Relaxed crystal structures

BaSi4O9 (Ama2), relaxed in HSE06:
{"group": "Ama2", "cell": {"a": 7.918, "b": 22.375, "c": 4.767}, "sites": [["Ba", "4b", 0.25, 0.7782, 0.265], ["Si", "8c", 0.0536, 0.1393, 0.8199], ["Si", "8c", 0.9441, 0.0644, 0.3409], ["O", "4b", 0.25, 0.1535, 0.9069], ["O", "8c", 0.9663, 0.1983, 0.7107], ["O", "8c", -0.0425, 0.1159, 0.1045], ["O", "8c", 0.0584, 0.0827, 0.6054], ["O", "4b", 0.25, 0.937, 0.442], ["O", "4a", 0, 0, 0.221]]}

SrSi4O9 (Ama2), relaxed in HSE06:
{"group": "Ama2", "cell": {"a": 7.821, "b": 21.772, "c": 4.724}, "sites": [["Sr", "4b", 0.25, 0.7787, 0.3], ["Si", "8c", 0.0522, 0.143, 0.813], ["Si", "8c", 0.9452, 0.0659, 0.3369], ["O", "4b", 0.25, 0.1595, 0.9033], ["O", "8c", 0.963, 0.2019, 0.6896], ["O", "8c", 0.9545, 0.1199, 0.1022], ["O", "8c", 0.0624, 0.0835, 0.6037], ["O", "4b", 0.25, 0.9359, 0.4453], ["O", "4a", 0, 0, 0.2094]]}

SrSi4O9 (C2), relaxed in HSE06:
{"group": "C2", "cell": {"a": 21.999, "b": 4.725, "c": 7.826, "beta": 93.99}, "sites": [["Sr", "4c", 0.2175, 0.3, 0.7715], ["Si", "4c", 0.1417, 0.7337, 0.0948], ["Si", "4c", 0.1427, 0.8619, 0.4874], ["Si", "4c", 0.067, 0.2614, 0.9689], ["Si", "4c", 0.0659, 0.3821, 0.572], ["O", "4c", 0.1622, 0.8424, 0.2895], ["O", "4c", 0.2003, 0.6064, 0.0189], ["O", "4c", 0.197, 0.7805, 0.6202], ["O", "4c", 0.1167, 0.0109, 0.985], ["O", "4c", 0.123, 0.1924, 0.5194], ["O", "4c", 0.0849, 0.5126, 0.1028], ["O", "4c", 0.0784, 0.6929, 0.5002], ["O", "4c", 0.0698, 0.3899, 0.7786], ["O", "2a", 0, 0.1431, 0], ["O", "2b", 0, 0.2686, 0.5]]}

BeSi4O9 (P-1), relaxed in HSE06:
{"group": "P-1", "cell": {"a": 4.889, "b": 8.143, "c": 10.169, "alpha": 73.8, "beta": 75.92, "gamma": 90.35}, "sites": [["Be", "2i", 0.2501, 0.0016, 0.0011], ["Si", "2i", 0.8569, 0.1518, 0.2142], ["Si", "2i", 0.3526, 0.7195, 0.2382], ["Si", "2i", 0.776, 0.7892, 0.3961], ["Si", "2i", 0.3231, 0.3425, 0.2699], ["O", "2i", 0.9606, 0.0823, 0.0768], ["O", "2i", 0.4509, 0.8798, 0.0961], ["O", "2i", 0.8441, 0.9947, 0.3558], ["O", "2i", 0.0512, 0.3113, 0.2147], ["O", "2i", 0.5477, 0.2179, 0.2148], ["O", "2i", 0.4401, 0.5417, 0.2045], ["O", "2i", 0.4817, 0.7478, 0.3629], ["O", "2i", 1.0134, 0.7079, 0.2974], ["O", "2i", 0.2416, 0.2957, 0.4399]]}

BeSi4O9 (C2), relaxed in HSE06:
{"group": "C2", "cell": {"a": 19.547, "b": 4.877, "c": 8.184, "beta": 106.42}, "sites": [["Be", "2a", 0, 0.2515, 0], ["Be", "2a", 0, 0.7499, 0], ["Si", "4c", 0.11, 0.9487, 0.8545], ["Si", "4c", 0.1171, 0.5453, 0.2829], ["Si", "4c", 0.1977, 0.0449, 0.2153], ["Si", "4c", 0.1355, 0.4428, 0.6588], ["O", "4c", 0.0402, 0.9984, 0.9209], ["O", "4c", 0.0471, 0.5027, 0.1219], ["O", "4c", 0.181, 1.001, 0.0117], ["O", "4c", 0.1138, 0.1375, 0.6972], ["O", "4c", 0.1075, 0.6382, 0.7854], ["O", "4c", 0.0978, 0.4958, 0.4595], ["O", "4c", 0.1817, 0.3549, 0.2617], ["O", "4c", 0.1445, 0.8575, 0.2862], ["O", "4c", 0.2204, 0.4745, 0.6941]]}

BeSi4O9 (C2), relaxed in HSE06:
{"group": "C2", "cell": {"a": 26.167, "b": 4.778, "c": 5.396, "beta": 89.3}, "sites": [["Be", "2a", 0, 0.4687, 0], ["Be", "2a", 0, 0.9699, 0], ["Si", "4c", 0.0793, 0.7701, 0.6669], ["Si", "4c", 0.0821, 0.2607, 0.3188], ["Si", "4c", 0.166, 0.9685, 0.989], ["Si", "4c", 0.2471, 0.2852, 0.6685], ["O", "4c", 0.0345, 0.2241, 0.1323], ["O", "4c", 0.0288, 0.7142, 0.8362], ["O", "4c", 0.0858, 0.579, 0.4204], ["O", "4c", 0.1291, 0.7571, 0.8407], ["O", "4c", 0.0728, 0.0856, 0.5694], ["O", "4c", 0.1341, 0.1631, 0.1811], ["O", "4c", 0.2067, 0.7809, 0.1371], ["O", "4c", 0.1954, 0.1712, 0.7962], ["O", "4c", 0.2376, 0.5985, 0.5702]]}

MgSi4O9 (P-1), relaxed in HSE06:
{"group": "P-1", "cell": {"a": 5.308, "b": 8.27, "c": 10.716, "alpha": 74.28, "beta": 75.72, "gamma": 90.08}, "sites": [["Mg", "2i", 0.2506, 0.0005, 0.0005], ["Si", "2i", 0.8805, 0.1598, 0.224], ["Si", "2i", 0.365, 0.7203, 0.2572], ["Si", "2i", 0.7942, 0.7999, 0.3996], ["Si", "2i", 0.3514, 0.3366, 0.28], ["O", "2i", 0.9526, 0.0905, 0.0939], ["O", "2i", 0.4418, 0.866, 0.1171], ["O", "2i", 0.8224, 1.0034, 0.3597], ["O", "2i", 0.123, 0.2787, 0.2227], ["O", "2i", 0.6209, 0.261, 0.2219], ["O", "2i", 0.3934, 0.5385, 0.2291], ["O", "2i", 0.559, 0.7386, 0.3485], ["O", "2i", 0.0644, 0.7305, 0.3339], ["O", "2i", 0.2705, 0.273, 0.4409]]}

BeSi4O9 (C2), relaxed in HSE06:
{"group": "C2", "cell": {"a": 13.783, "b": 4.799, "c": 10.369, "beta": 82.96}, "sites": [["Be", "2a", 0, 0.475, 0], ["Be", "2a", 0, 0.976, 0], ["Si", "4c", 0.6639, 0.4237, 0.3346], ["Si", "4c", 0.8587, 0.7301, 0.3809], ["Si", "4c", 0.5263, 0.7274, 0.7302], ["Si", "4c", 0.1896, 0.7744, 0.0528], ["O", "4c", -0.0102, 0.225, 0.1121], ["O", "4c", 0.6485, 0.2315, 0.4628], ["O", "4c", 0.3202, 0.2249, 0.792], ["O", "4c", 0.0837, 0.7257, 1.0035], ["O", "4c", 0.7579, 0.6213, 0.3373], ["O", "4c", 0.4306, 0.6184, 0.6714], ["O", "4c", 0.88, 0.0392, 0.3236], ["O", "4c", 0.5502, 0.0401, 0.6796], ["O", "4c", 0.2231, 0.0913, 1.0212]]}

BeSi4O9 (C2), relaxed in HSE06:
{"group": "C2", "cell": {"a": 13.958, "b": 4.803, "c": 10.218, "beta": 82.71}, "sites": [["Be", "2a", 0, 0.4629, 0], ["Be", "2a", 0, 0.965, 0], ["Si", "4c", 0.3394, 0.4647, 0.6602], ["Si", "4c", 0.3085, 0.7305, 0.9425], ["Si", "4c", 0.6414, 0.7785, 0.6063], ["Si", "4c", 0.9662, 0.7835, 0.2681], ["O", "4c", 0.0808, 0.2147, 0.0221], ["O", "4c", 0.4285, 0.2676, 0.6839], ["O", "4c", 0.746, 0.263, 0.3751], ["O", "4c", 0.9748, 0.7131, 0.1121], ["O", "4c", 0.3048, 0.6417, 0.7913], ["O", "4c", 0.6278, 0.6767, 0.4599], ["O", "4c", 0.2666, 0.0432, 0.9605], ["O", "4c", 0.6052, 0.0929, 0.6339], ["O", "4c", 0.9235, 0.0952, 0.2839]]}

BeSi4O9 (Cc), relaxed in HSE06:
{"group": "Cc", "cell": {"a": 8.188, "b": 18.946, "c": 4.918, "beta": 90.47}, "sites": [["Be", "4a", 0.011, 0.0001, 0.25], ["Si", "4a", 0.2376, 0.1062, 0.9773], ["Si", "4a", 0.8159, 0.1198, 0.4673], ["Si", "4a", 0.947, 0.1981, 0.9699], ["Si", "4a", 0.4423, 0.1346, 0.479], ["O", "4a", 0.1096, 0.0414, 0.0059], ["O", "4a", 0.9137, 0.0454, 0.4925], ["O", "4a", 0.1372, 0.1789, 0.0239], ["O", "4a", 0.3922, 0.107, 0.1805], ["O", "4a", 0.3115, 0.0988, 0.6775], ["O", "4a", 0.6261, 0.1091, 0.5425], ["O", "4a", 0.8988, 0.1781, 0.6626], ["O", "4a", 0.8293, 0.152, 0.1636], ["O", "4a", 0.426, 0.2187, 0.5136]]}
